Relaxed structures from a DFT study of these cases:
- a 2-atom Rh cluster on bare rutile TiO2(110)
- a single Rh adatom on bare rutile TiO2(110)
- a 3-atom Rh cluster on bare rutile TiO2(110)
- a 4-atom Rh cluster on bare rutile TiO2(110)
- a 5-atom Rh cluster on bare rutile TiO2(110)
- a 6-atom Rh cluster on bare rutile TiO2(110)

They can include metastable forms and reference structures, such as a clean host or a free molecule. Learned potentials proposed many of the starting structures, and made any amorphous part.

A slab (H12O78Rh4Ti36, net moment 2 μB), relaxed in PBEsol with the first 54 atoms held:
130
Lattice="10.9719 0 0 3.3121 10.4601 0 0 0 28.6" pbc="T T F"
H 0.693 0.504 2
H 3.074 2.247 2
H 5.455 3.991 2
H 7.836 5.734 2
H 10.216 7.477 2
H 12.597 9.221 2
H 6.2 1.511 2.433
O 2.484 1.582 2.391
O 4.865 3.325 2.391
H 8.581 3.255 2.433
H 10.962 4.998 2.433
O 7.245 5.068 2.391
H 2.371 6.741 2.433
O 9.626 6.812 2.391
H 4.751 8.485 2.433
O 12.007 8.555 2.391
H 7.132 10.228 2.433
O 3.415 10.298 2.391
O 6.676 0.872 3.001
O 9.057 2.615 3.001
O 11.438 4.358 3.001
O 2.846 6.102 3.001
O 5.227 7.845 3.001
O 7.608 9.588 3.001
Ti 0 0 4.27
Ti 5.486 0 4.27
O 9.032 0.152 4.27
O 4.321 1.591 4.27
Ti 2.381 1.743 4.27
Ti 7.867 1.743 4.27
O 11.413 1.895 4.27
O 6.701 3.335 4.27
Ti 4.761 3.487 4.27
Ti 10.247 3.487 4.27
O 2.821 3.639 4.27
O 9.082 5.078 4.27
Ti 1.656 5.23 4.27
Ti 7.142 5.23 4.27
O 5.202 5.382 4.27
O 11.463 6.822 4.27
Ti 4.037 6.973 4.27
Ti 9.523 6.973 4.27
O 7.583 7.125 4.27
O 2.871 8.565 4.27
Ti 6.417 8.717 4.27
Ti 11.903 8.717 4.27
O 9.964 8.869 4.27
O 5.252 10.308 4.27
O 6.676 0.872 5.538
O 9.057 2.615 5.538
O 11.438 4.358 5.538
O 2.846 6.102 5.538
O 5.227 7.845 5.538
O 7.608 9.588 5.538
O 2.401 1.73 6.293
O 4.784 3.474 6.305
O 7.163 5.216 6.305
O 9.546 6.963 6.292
O 11.96 8.727 6.309
O 3.304 10.422 6.31
Ti 3.576 2.56 7.44
Ti 8.402 6.093 7.44
Ti 1.149 0.796 7.457
O 4.735 1.023 7.543
O 11.016 2.458 7.534
O 7.12 2.775 7.543
O 2.421 4.176 7.528
Ti 5.99 4.325 7.462
O 9.51 4.521 7.543
O 4.814 5.924 7.524
O 7.203 7.677 7.528
Ti 10.815 7.875 7.454
O 9.558 9.425 7.533
O 8.631 0.712 7.588
Ti 6.703 0.844 7.646
Ti 9.087 2.589 7.646
Ti 11.462 4.343 7.63
Ti 2.879 6.059 7.648
O 11.891 6.242 7.552
Ti 5.27 7.809 7.648
O 3.305 7.985 7.597
Ti 7.627 9.569 7.629
O 5.687 9.733 7.553
Ti 13.143 9.541 7.681
O 0.067 0.045 8.818
O 2.419 1.753 8.833
O 9.517 6.95 8.833
O 11.855 8.678 8.817
O 4.775 3.491 8.852
O 7.148 5.228 8.852
O 6.628 0.903 9.519
O 9.054 2.679 9.519
O 11.464 4.337 9.543
O 2.901 5.997 9.518
O 5.322 7.769 9.519
O 7.633 9.566 9.543
O 2.897 8.543 10.444
O 9.034 0.166 10.634
Ti 2.412 1.734 10.611
Ti 4.765 3.505 10.636
Ti 7.137 5.242 10.636
Ti 9.535 6.95 10.611
Ti 4.015 7.019 10.849
Ti 11.938 8.666 10.823
Ti 3.364 10.418 10.827
Ti 7.843 1.793 10.889
O 11.5 1.865 10.931
Ti 12.591 5.131 10.939
O 11.394 6.774 10.948
Ti 6.537 8.733 10.939
O 9.978 8.786 10.927
O 5.332 10.369 10.945
Ti 5.542 -0.001 10.997
O 4.348 1.644 10.999
O 6.68 3.378 11.006
Ti 10.246 3.443 10.997
O 2.879 3.613 11.021
O 9.037 5.077 10.997
O 5.225 5.364 11.003
O 7.603 7.072 11.021
O 6.846 0.753 12.064
O 9.129 2.433 12.064
O 11.442 4.327 12.074
O 2.75 6.245 12.067
O 5.133 7.991 12.067
O 7.65 9.584 12.075
Rh 12.573 10.302 12.64
Rh 12.876 7.795 13.076
Rh 3.893 9.249 13.077
Rh 13.192 9.443 14.835

A slab (H12O78Rh4Ti36, net moment 2 μB), relaxed in rev-vdW-DF2 with the first 54 atoms held:
130
Lattice="10.9719 0 0 3.3121 10.4601 0 0 0 28.6" pbc="T T F"
H 0.693 0.504 2
H 3.074 2.247 2
H 5.455 3.991 2
H 7.836 5.734 2
H 10.216 7.477 2
H 12.597 9.221 2
H 6.2 1.511 2.433
O 2.484 1.582 2.391
O 4.865 3.325 2.391
H 8.581 3.255 2.433
H 10.962 4.998 2.433
O 7.245 5.068 2.391
H 2.371 6.741 2.433
O 9.626 6.812 2.391
H 4.751 8.485 2.433
O 12.007 8.555 2.391
H 7.132 10.228 2.433
O 3.415 10.298 2.391
O 6.676 0.872 3.001
O 9.057 2.615 3.001
O 11.438 4.358 3.001
O 2.846 6.102 3.001
O 5.227 7.845 3.001
O 7.608 9.588 3.001
Ti 0 0 4.27
Ti 5.486 0 4.27
O 9.032 0.152 4.27
O 4.321 1.591 4.27
Ti 2.381 1.743 4.27
Ti 7.867 1.743 4.27
O 11.413 1.895 4.27
O 6.701 3.335 4.27
Ti 4.761 3.487 4.27
Ti 10.247 3.487 4.27
O 2.821 3.639 4.27
O 9.082 5.078 4.27
Ti 1.656 5.23 4.27
Ti 7.142 5.23 4.27
O 5.202 5.382 4.27
O 11.463 6.822 4.27
Ti 4.037 6.973 4.27
Ti 9.523 6.973 4.27
O 7.583 7.125 4.27
O 2.871 8.565 4.27
Ti 6.417 8.717 4.27
Ti 11.903 8.717 4.27
O 9.964 8.869 4.27
O 5.252 10.308 4.27
O 6.676 0.872 5.538
O 9.057 2.615 5.538
O 11.438 4.358 5.538
O 2.846 6.102 5.538
O 5.227 7.845 5.538
O 7.608 9.588 5.538
O 2.4 1.722 6.306
O 4.788 3.469 6.317
O 7.166 5.21 6.317
O 9.553 6.96 6.305
O 11.956 8.724 6.324
O 3.307 10.425 6.326
Ti 1.135 0.813 7.491
Ti 3.557 2.582 7.455
O 2.427 4.175 7.54
Ti 5.972 4.35 7.484
O 4.817 5.918 7.535
Ti 8.386 6.119 7.454
O 7.202 7.671 7.54
Ti 10.805 7.893 7.489
O 8.633 0.708 7.606
O 4.735 1.02 7.575
O 11.017 2.453 7.553
O 7.122 2.772 7.572
O 9.512 4.519 7.574
O 11.891 6.24 7.585
O 3.306 7.984 7.617
O 9.562 9.422 7.553
O 5.688 9.732 7.585
Ti 6.69 0.861 7.677
Ti 9.074 2.607 7.676
Ti 11.45 4.349 7.668
Ti 2.866 6.078 7.668
Ti 5.255 7.828 7.668
Ti 7.625 9.582 7.668
Ti 13.12 9.571 7.696
O 0.06 0.037 8.86
O 2.413 1.763 8.864
O 4.777 3.488 8.887
O 7.15 5.225 8.887
O 9.508 6.959 8.863
O 11.864 8.682 8.859
O 2.914 5.993 9.55
O 5.321 7.755 9.55
O 6.637 0.892 9.561
O 9.061 2.667 9.561
O 11.477 4.319 9.582
O 7.645 9.547 9.582
O 2.907 8.528 10.534
Ti 2.407 1.734 10.65
Ti 9.536 6.955 10.649
O 9.045 0.15 10.707
Ti 4.774 3.48 10.678
Ti 7.157 5.226 10.678
Ti 7.856 1.776 10.943
O 11.401 6.76 10.949
Ti 4.055 6.965 10.891
Ti 11.965 8.643 10.888
Ti 3.377 10.387 10.891
O 5.343 10.358 10.949
O 4.35 1.628 11.037
O 11.501 1.854 11.001
Ti 1.63 5.136 10.997
O 9.051 5.072 11.036
Ti 6.53 8.725 10.998
O 9.988 8.782 10.998
O 6.688 3.366 11.052
Ti 10.259 3.434 11.058
O 2.889 3.61 11.073
O 5.233 5.354 11.068
O 7.602 7.062 11.073
Ti 8.861 10.445 11.059
O 6.838 0.758 12.133
O 9.127 2.442 12.132
O 11.449 4.332 12.143
O 2.751 6.252 12.122
O 5.124 7.992 12.122
O 7.644 9.579 12.144
Rh 12.579 10.294 12.74
Rh 12.877 7.781 13.223
Rh 3.91 9.249 13.223
Rh 13.173 9.474 14.969

A slab (H12O78Rh5Ti36, net moment 1 μB), relaxed in r2SCAN+rVV10 with the first 54 atoms held:
131
Lattice="10.9719 0 0 3.3121 10.4601 0 0 0 28.6" pbc="T T F"
H 0.693 0.504 2
H 3.074 2.247 2
H 5.455 3.991 2
H 7.836 5.734 2
H 10.216 7.477 2
H 12.597 9.221 2
H 6.2 1.511 2.433
O 2.484 1.582 2.391
O 4.865 3.325 2.391
H 8.581 3.255 2.433
H 10.962 4.998 2.433
O 7.245 5.068 2.391
H 2.371 6.741 2.433
O 9.626 6.812 2.391
H 4.751 8.485 2.433
O 12.007 8.555 2.391
H 7.132 10.228 2.433
O 3.415 10.298 2.391
O 6.676 0.872 3.001
O 9.057 2.615 3.001
O 11.438 4.358 3.001
O 2.846 6.102 3.001
O 5.227 7.845 3.001
O 7.608 9.588 3.001
Ti 0 0 4.27
Ti 5.486 0 4.27
O 9.032 0.152 4.27
O 4.321 1.591 4.27
Ti 2.381 1.743 4.27
Ti 7.867 1.743 4.27
O 11.413 1.895 4.27
O 6.701 3.335 4.27
Ti 4.761 3.487 4.27
Ti 10.247 3.487 4.27
O 2.821 3.639 4.27
O 9.082 5.078 4.27
Ti 1.656 5.23 4.27
Ti 7.142 5.23 4.27
O 5.202 5.382 4.27
O 11.463 6.822 4.27
Ti 4.037 6.973 4.27
Ti 9.523 6.973 4.27
O 7.583 7.125 4.27
O 2.871 8.565 4.27
Ti 6.417 8.717 4.27
Ti 11.903 8.717 4.27
O 9.964 8.869 4.27
O 5.252 10.308 4.27
O 6.676 0.872 5.538
O 9.057 2.615 5.538
O 11.438 4.358 5.538
O 2.846 6.102 5.538
O 5.227 7.845 5.538
O 7.608 9.588 5.538
O 2.44 1.757 6.301
O 4.749 3.444 6.31
O 7.17 5.212 6.28
O 9.551 6.959 6.296
O 11.928 8.703 6.301
O 3.334 10.438 6.284
Ti 1.295 0.906 7.434
Ti 8.344 6.033 7.429
Ti 13.173 9.568 7.448
O 8.642 0.7 7.52
O 11.012 2.452 7.515
Ti 5.901 4.283 7.465
O 9.498 4.504 7.549
O 4.804 5.939 7.515
O 11.884 6.253 7.548
O 7.191 7.665 7.517
Ti 10.715 7.863 7.456
O 9.579 9.407 7.521
O 5.676 9.718 7.545
Ti 6.7 0.873 7.636
O 4.754 1.013 7.593
Ti 9.098 2.557 7.617
O 7.149 2.755 7.554
O 2.42 4.196 7.579
Ti 11.45 4.357 7.644
Ti 2.849 6.099 7.645
Ti 5.285 7.795 7.597
O 3.301 8.01 7.551
Ti 7.614 9.583 7.638
Ti 3.6 2.623 7.715
O 10.932 0.026 8.83
O 2.324 1.678 8.806
O 4.855 3.526 8.817
O 7.182 5.243 8.811
O 9.551 6.966 8.843
O 11.914 8.707 8.848
O 6.769 0.785 9.523
O 11.397 4.362 9.53
O 2.845 6.154 9.518
O 5.264 7.787 9.526
O 7.671 9.497 9.507
O 9.111 2.565 9.555
O 4.381 1.577 10.535
O 2.856 3.593 10.49
Ti 10.972 0.007 10.611
Ti 7.161 5.216 10.591
Ti 9.58 6.946 10.626
Ti 11.925 8.678 10.633
Ti 2.517 1.609 10.8
O 5.188 10.23 10.803
O 6.773 3.398 10.914
Ti 4.761 3.498 10.942
Ti 1.745 5.107 10.862
O 5.311 5.396 10.923
Ti 4.08 7.012 10.929
Ti 6.437 8.627 10.921
Ti 8.842 10.458 10.852
O 9.034 0.078 11.02
Ti 7.934 1.743 10.967
Ti 10.218 3.479 10.972
O 9.109 5.108 10.99
O 11.479 6.826 10.97
O 7.669 7.096 10.986
O 2.857 8.576 10.978
O 10.003 8.826 10.998
O 11.429 1.8 11.109
O 6.561 1.007 12.08
O 9.059 2.612 12.089
O 11.541 4.246 12.087
O 2.958 5.964 12.073
O 5.247 7.845 12.056
O 7.535 9.693 12.056
Rh 1.74 2.6 12.862
Rh 5.228 2.333 13.095
Rh 3.545 4.292 13.102
Rh 3.427 0.749 13.186
Rh 3.335 2.574 14.802

A slab (H12O78Rh5Ti36, net moment 3 μB), relaxed in r2SCAN+rVV10 with the first 54 atoms held:
131
Lattice="10.9719 0 0 3.3121 10.4601 0 0 0 28.6" pbc="T T F"
H 0.693 0.504 2
H 3.074 2.247 2
H 5.455 3.991 2
H 7.836 5.734 2
H 10.216 7.477 2
H 12.597 9.221 2
H 6.2 1.511 2.433
O 2.484 1.582 2.391
O 4.865 3.325 2.391
H 8.581 3.255 2.433
H 10.962 4.998 2.433
O 7.245 5.068 2.391
H 2.371 6.741 2.433
O 9.626 6.812 2.391
H 4.751 8.485 2.433
O 12.007 8.555 2.391
H 7.132 10.228 2.433
O 3.415 10.298 2.391
O 6.676 0.872 3.001
O 9.057 2.615 3.001
O 11.438 4.358 3.001
O 2.846 6.102 3.001
O 5.227 7.845 3.001
O 7.608 9.588 3.001
Ti 0 0 4.27
Ti 5.486 0 4.27
O 9.032 0.152 4.27
O 4.321 1.591 4.27
Ti 2.381 1.743 4.27
Ti 7.867 1.743 4.27
O 11.413 1.895 4.27
O 6.701 3.335 4.27
Ti 4.761 3.487 4.27
Ti 10.247 3.487 4.27
O 2.821 3.639 4.27
O 9.082 5.078 4.27
Ti 1.656 5.23 4.27
Ti 7.142 5.23 4.27
O 5.202 5.382 4.27
O 11.463 6.822 4.27
Ti 4.037 6.973 4.27
Ti 9.523 6.973 4.27
O 7.583 7.125 4.27
O 2.871 8.565 4.27
Ti 6.417 8.717 4.27
Ti 11.903 8.717 4.27
O 9.964 8.869 4.27
O 5.252 10.308 4.27
O 6.676 0.872 5.538
O 9.057 2.615 5.538
O 11.438 4.358 5.538
O 2.846 6.102 5.538
O 5.227 7.845 5.538
O 7.608 9.588 5.538
O 2.407 1.725 6.283
O 4.819 3.49 6.305
O 7.145 5.187 6.301
O 9.551 6.954 6.278
O 11.929 8.697 6.297
O 3.336 10.441 6.294
Ti 1.262 0.868 7.421
Ti 10.685 7.797 7.449
Ti 13.142 9.524 7.443
O 8.648 0.693 7.526
O 11.028 2.44 7.507
Ti 3.674 2.664 7.483
O 2.42 4.197 7.524
Ti 8.297 6.021 7.464
O 7.185 7.685 7.52
O 9.566 9.403 7.522
O 4.747 1.01 7.558
Ti 9.117 2.551 7.608
O 7.147 2.748 7.591
O 9.521 4.495 7.57
O 4.803 5.939 7.573
O 11.89 6.248 7.576
Ti 5.276 7.783 7.62
O 3.293 7.997 7.554
Ti 7.612 9.593 7.605
O 5.674 9.745 7.555
Ti 6.709 0.824 7.66
Ti 6.007 4.276 7.678
Ti 11.448 4.355 7.65
Ti 2.873 6.061 7.653
O 0.003 0.007 8.846
O 2.347 1.755 8.821
O 4.71 3.458 8.814
O 7.196 5.286 8.805
O 9.564 6.976 8.807
O 11.93 8.73 8.835
O 6.713 0.767 9.518
O 9.183 2.536 9.53
O 5.219 7.856 9.526
O 7.621 9.563 9.519
O 11.496 4.274 9.553
O 2.856 6.092 9.557
O 6.741 3.303 10.372
Ti 10.948 0.009 10.622
Ti 2.379 1.758 10.6
Ti 9.586 7.066 10.631
Ti 11.957 8.731 10.615
O 9.199 5.124 10.824
Ti 7.147 5.173 10.802
O 7.653 7.15 10.824
O 4.211 1.481 10.877
Ti 7.776 1.78 10.895
Ti 10.294 3.387 10.888
O 5.219 5.33 10.866
O 11.53 6.889 10.926
Ti 4.041 6.963 10.937
Ti 6.355 8.762 10.896
O 9.068 0.134 10.992
Ti 4.83 3.373 10.95
O 2.81 3.549 11.029
Ti 1.714 5.199 11.006
O 2.887 8.605 10.992
O 10.059 8.874 10.985
O 5.209 10.326 10.961
Ti 8.742 10.364 10.953
O 11.429 1.837 11.075
O 6.581 0.927 12.087
O 8.913 2.749 12.072
O 11.375 4.457 12.117
O 2.945 6.029 12.113
O 5.33 7.739 12.09
O 7.621 9.489 12.068
Rh 9.648 5.564 12.711
Rh 5.649 2.621 12.886
Rh 7.336 6.675 12.859
Rh 7.573 4.143 12.962
Rh 5.203 5.191 13.124

A slab (H12O78Rh5Ti36, net moment 3 μB), relaxed in r2SCAN+rVV10 with the first 54 atoms held:
131
Lattice="10.9719 0 0 3.3121 10.4601 0 0 0 28.6" pbc="T T F"
H 0.693 0.504 2
H 3.074 2.247 2
H 5.455 3.991 2
H 7.836 5.734 2
H 10.216 7.477 2
H 12.597 9.221 2
H 6.2 1.511 2.433
O 2.484 1.582 2.391
O 4.865 3.325 2.391
H 8.581 3.255 2.433
H 10.962 4.998 2.433
O 7.245 5.068 2.391
H 2.371 6.741 2.433
O 9.626 6.812 2.391
H 4.751 8.485 2.433
O 12.007 8.555 2.391
H 7.132 10.228 2.433
O 3.415 10.298 2.391
O 6.676 0.872 3.001
O 9.057 2.615 3.001
O 11.438 4.358 3.001
O 2.846 6.102 3.001
O 5.227 7.845 3.001
O 7.608 9.588 3.001
Ti 0 0 4.27
Ti 5.486 0 4.27
O 9.032 0.152 4.27
O 4.321 1.591 4.27
Ti 2.381 1.743 4.27
Ti 7.867 1.743 4.27
O 11.413 1.895 4.27
O 6.701 3.335 4.27
Ti 4.761 3.487 4.27
Ti 10.247 3.487 4.27
O 2.821 3.639 4.27
O 9.082 5.078 4.27
Ti 1.656 5.23 4.27
Ti 7.142 5.23 4.27
O 5.202 5.382 4.27
O 11.463 6.822 4.27
Ti 4.037 6.973 4.27
Ti 9.523 6.973 4.27
O 7.583 7.125 4.27
O 2.871 8.565 4.27
Ti 6.417 8.717 4.27
Ti 11.903 8.717 4.27
O 9.964 8.869 4.27
O 5.252 10.308 4.27
O 6.676 0.872 5.538
O 9.057 2.615 5.538
O 11.438 4.358 5.538
O 2.846 6.102 5.538
O 5.227 7.845 5.538
O 7.608 9.588 5.538
O 2.406 1.727 6.284
O 4.819 3.494 6.304
O 7.141 5.187 6.299
O 9.551 6.958 6.278
O 11.928 8.698 6.297
O 3.335 10.443 6.295
Ti 1.255 0.87 7.427
Ti 13.132 9.536 7.444
O 8.644 0.692 7.525
O 4.749 1.011 7.549
O 11.028 2.44 7.509
Ti 3.671 2.659 7.473
O 2.42 4.198 7.525
Ti 8.299 6.027 7.455
O 7.185 7.687 7.516
Ti 10.69 7.796 7.454
O 3.292 7.997 7.549
O 9.568 9.405 7.525
Ti 6.705 0.83 7.649
Ti 9.107 2.564 7.612
O 7.146 2.749 7.589
O 9.519 4.494 7.564
O 4.801 5.937 7.578
O 11.889 6.248 7.571
Ti 5.267 7.795 7.625
Ti 7.614 9.586 7.607
O 5.673 9.745 7.55
Ti 5.999 4.29 7.678
Ti 11.454 4.348 7.651
Ti 2.87 6.069 7.652
O 0.003 0.008 8.845
O 2.351 1.75 8.823
O 4.705 3.454 8.813
O 7.198 5.297 8.799
O 9.566 6.973 8.807
O 11.931 8.729 8.836
O 6.706 0.778 9.524
O 9.181 2.533 9.531
O 5.216 7.864 9.523
O 7.619 9.564 9.516
O 11.495 4.274 9.552
O 2.846 6.1 9.556
O 6.743 3.32 10.348
Ti 10.945 0.013 10.624
Ti 2.384 1.756 10.602
Ti 9.59 7.061 10.631
Ti 11.955 8.737 10.617
O 9.195 5.123 10.821
Ti 7.151 5.179 10.79
O 5.22 5.341 10.829
O 7.657 7.155 10.83
O 4.213 1.485 10.887
Ti 7.761 1.797 10.893
Ti 4.83 3.389 10.923
Ti 10.296 3.387 10.892
O 11.533 6.894 10.935
Ti 4.043 6.975 10.936
Ti 6.365 8.772 10.901
Ti 8.754 10.368 10.949
O 9.069 0.136 10.989
O 2.81 3.553 11.015
Ti 1.718 5.203 11.002
O 2.888 8.606 10.99
O 10.056 8.873 10.973
O 5.207 10.327 10.966
O 11.429 1.84 11.073
O 6.6 0.89 12.095
O 8.914 2.75 12.073
O 11.373 4.463 12.114
O 2.96 6.018 12.113
O 5.333 7.737 12.088
O 7.62 9.495 12.066
Rh 9.639 5.557 12.711
Rh 5.673 2.583 12.846
Rh 7.32 6.656 12.861
Rh 7.563 4.133 12.958
Rh 5.18 5.157 13.068

A slab (H12O78Rh5Ti36, net moment 3 μB), relaxed in r2SCAN+rVV10 with the first 54 atoms held:
131
Lattice="10.9719 0 0 3.3121 10.4601 0 0 0 28.6" pbc="T T F"
H 0.693 0.504 2
H 3.074 2.247 2
H 5.455 3.991 2
H 7.836 5.734 2
H 10.216 7.477 2
H 12.597 9.221 2
H 6.2 1.511 2.433
O 2.484 1.582 2.391
O 4.865 3.325 2.391
H 8.581 3.255 2.433
H 10.962 4.998 2.433
O 7.245 5.068 2.391
H 2.371 6.741 2.433
O 9.626 6.812 2.391
H 4.751 8.485 2.433
O 12.007 8.555 2.391
H 7.132 10.228 2.433
O 3.415 10.298 2.391
O 6.676 0.872 3.001
O 9.057 2.615 3.001
O 11.438 4.358 3.001
O 2.846 6.102 3.001
O 5.227 7.845 3.001
O 7.608 9.588 3.001
Ti 0 0 4.27
Ti 5.486 0 4.27
O 9.032 0.152 4.27
O 4.321 1.591 4.27
Ti 2.381 1.743 4.27
Ti 7.867 1.743 4.27
O 11.413 1.895 4.27
O 6.701 3.335 4.27
Ti 4.761 3.487 4.27
Ti 10.247 3.487 4.27
O 2.821 3.639 4.27
O 9.082 5.078 4.27
Ti 1.656 5.23 4.27
Ti 7.142 5.23 4.27
O 5.202 5.382 4.27
O 11.463 6.822 4.27
Ti 4.037 6.973 4.27
Ti 9.523 6.973 4.27
O 7.583 7.125 4.27
O 2.871 8.565 4.27
Ti 6.417 8.717 4.27
Ti 11.903 8.717 4.27
O 9.964 8.869 4.27
O 5.252 10.308 4.27
O 6.676 0.872 5.538
O 9.057 2.615 5.538
O 11.438 4.358 5.538
O 2.846 6.102 5.538
O 5.227 7.845 5.538
O 7.608 9.588 5.538
O 2.424 1.749 6.308
O 4.752 3.451 6.303
O 7.161 5.214 6.284
O 9.548 6.961 6.293
O 11.93 8.706 6.297
O 3.341 10.45 6.284
Ti 8.318 6.069 7.42
Ti 10.749 7.842 7.44
O 8.65 0.704 7.523
Ti 1.28 0.911 7.487
O 11.008 2.455 7.545
O 7.132 2.758 7.547
Ti 5.89 4.287 7.475
O 9.495 4.512 7.541
O 4.798 5.94 7.527
O 11.884 6.261 7.539
O 7.193 7.668 7.511
O 9.573 9.407 7.521
Ti 13.175 9.616 7.456
Ti 6.709 0.851 7.636
O 4.756 1.005 7.59
Ti 9.069 2.611 7.615
O 2.417 4.197 7.589
Ti 11.453 4.348 7.632
Ti 2.865 6.094 7.635
Ti 5.245 7.827 7.65
O 3.302 8 7.555
Ti 7.624 9.569 7.605
O 5.685 9.724 7.56
Ti 3.601 2.595 7.677
O 2.355 1.697 8.819
O 4.824 3.528 8.819
O 7.165 5.264 8.819
O 9.533 6.975 8.846
O 11.9 8.704 8.839
O 3.303 10.431 8.823
O 6.773 0.804 9.516
O 9.054 2.611 9.531
O 11.393 4.412 9.521
O 2.844 6.154 9.534
O 5.291 7.784 9.542
O 7.652 9.48 9.523
O 4.367 1.589 10.488
Ti 7.146 5.243 10.593
Ti 9.538 6.987 10.621
Ti 11.892 8.68 10.618
Ti 10.869 0.006 10.66
O 2.847 3.66 10.688
Ti 5.493 0.038 10.844
Ti 2.45 1.739 10.849
O 11.381 1.87 10.789
O 5.179 10.226 10.816
Ti 7.943 1.776 10.943
Ti 4.84 3.428 10.92
O 6.814 3.413 10.887
Ti 10.231 3.543 10.935
Ti 1.657 5.23 10.906
O 2.797 8.544 10.95
Ti 6.483 8.643 10.91
O 8.989 0.08 10.995
O 9.082 5.13 10.987
O 5.294 5.375 10.973
O 11.431 6.838 10.997
Ti 4.035 6.915 10.973
O 7.643 7.102 11.04
O 9.979 8.835 10.991
O 6.562 1.03 12.072
O 9.134 2.565 12.076
O 11.538 4.242 12.08
O 2.913 5.965 12.081
O 5.184 7.89 12.107
O 7.552 9.743 12.066
Rh 4.661 9.869 12.7
Rh 0.883 1.891 12.848
Rh 3.12 3.501 12.817
Rh 3.314 0.933 13.013
Rh 5.362 2.365 13.095

A slab (H12O78Rh5Ti36, net moment 3 μB), relaxed in r2SCAN+rVV10 with the first 54 atoms held:
131
Lattice="10.9719 0 0 3.3121 10.4601 0 0 0 28.6" pbc="T T F"
H 0.693 0.504 2
H 3.074 2.247 2
H 5.455 3.991 2
H 7.836 5.734 2
H 10.216 7.477 2
H 12.597 9.221 2
H 6.2 1.511 2.433
O 2.484 1.582 2.391
O 4.865 3.325 2.391
H 8.581 3.255 2.433
H 10.962 4.998 2.433
O 7.245 5.068 2.391
H 2.371 6.741 2.433
O 9.626 6.812 2.391
H 4.751 8.485 2.433
O 12.007 8.555 2.391
H 7.132 10.228 2.433
O 3.415 10.298 2.391
O 6.676 0.872 3.001
O 9.057 2.615 3.001
O 11.438 4.358 3.001
O 2.846 6.102 3.001
O 5.227 7.845 3.001
O 7.608 9.588 3.001
Ti 0 0 4.27
Ti 5.486 0 4.27
O 9.032 0.152 4.27
O 4.321 1.591 4.27
Ti 2.381 1.743 4.27
Ti 7.867 1.743 4.27
O 11.413 1.895 4.27
O 6.701 3.335 4.27
Ti 4.761 3.487 4.27
Ti 10.247 3.487 4.27
O 2.821 3.639 4.27
O 9.082 5.078 4.27
Ti 1.656 5.23 4.27
Ti 7.142 5.23 4.27
O 5.202 5.382 4.27
O 11.463 6.822 4.27
Ti 4.037 6.973 4.27
Ti 9.523 6.973 4.27
O 7.583 7.125 4.27
O 2.871 8.565 4.27
Ti 6.417 8.717 4.27
Ti 11.903 8.717 4.27
O 9.964 8.869 4.27
O 5.252 10.308 4.27
O 6.676 0.872 5.538
O 9.057 2.615 5.538
O 11.438 4.358 5.538
O 2.846 6.102 5.538
O 5.227 7.845 5.538
O 7.608 9.588 5.538
O 2.401 1.724 6.296
O 4.785 3.468 6.28
O 7.201 5.242 6.309
O 9.512 6.935 6.303
O 11.933 8.703 6.286
O 3.334 10.444 6.301
Ti 3.636 2.616 7.43
Ti 10.664 7.772 7.438
Ti 13.087 9.543 7.449
O 8.641 0.696 7.524
Ti 1.211 0.858 7.456
O 4.754 1.03 7.55
O 11.025 2.433 7.52
O 2.435 4.181 7.523
Ti 6.05 4.402 7.463
O 4.803 5.939 7.524
O 9.565 9.427 7.518
O 5.676 9.746 7.543
Ti 6.707 0.849 7.636
Ti 9.073 2.598 7.629
O 7.131 2.743 7.556
Ti 11.461 4.342 7.626
O 9.516 4.498 7.594
Ti 2.872 6.073 7.623
O 11.905 6.245 7.554
O 7.181 7.683 7.581
Ti 5.238 7.839 7.637
O 3.28 7.993 7.552
Ti 7.633 9.579 7.632
Ti 8.337 6.083 7.714
O 2.395 1.725 8.845
O 4.75 3.465 8.811
O 7.1 5.157 8.816
O 9.613 7.015 8.808
O 11.909 8.768 8.833
O 3.335 10.453 8.849
O 9.123 2.52 9.526
O 11.51 4.274 9.513
O 2.901 6.062 9.533
O 5.18 7.877 9.518
O 7.63 9.636 9.523
O 6.717 0.816 9.554
O 7.612 7.083 10.472
Ti 2.412 1.685 10.629
Ti 4.778 3.482 10.592
O 9.092 5.029 10.573
Ti 11.914 8.729 10.616
Ti 3.365 10.427 10.635
Ti 10.287 3.441 10.833
Ti 9.62 6.822 10.805
O 11.57 6.868 10.815
Ti 6.537 8.599 10.832
O 6.633 3.29 10.904
Ti 1.755 5.206 10.942
Ti 7.167 5.204 10.932
O 5.175 5.29 10.919
Ti 5.524 0.041 10.976
O 9.119 0.137 11.017
O 4.3 1.583 10.992
Ti 7.883 1.695 10.981
O 11.458 1.851 11.007
O 2.838 3.558 10.991
Ti 4.027 6.964 10.953
O 2.885 8.592 10.994
O 5.258 10.309 10.974
O 10.073 8.843 11.103
O 6.696 0.882 12.092
O 8.983 2.773 12.084
O 11.365 4.479 12.06
O 2.864 6.093 12.069
O 5.376 7.689 12.071
O 7.705 9.451 12.078
Rh 8.876 7.822 12.839
Rh 6.778 6.487 13.062
Rh 8.196 4.415 13.189
Rh 10.177 5.717 13.215
Rh 8.485 6.305 14.874
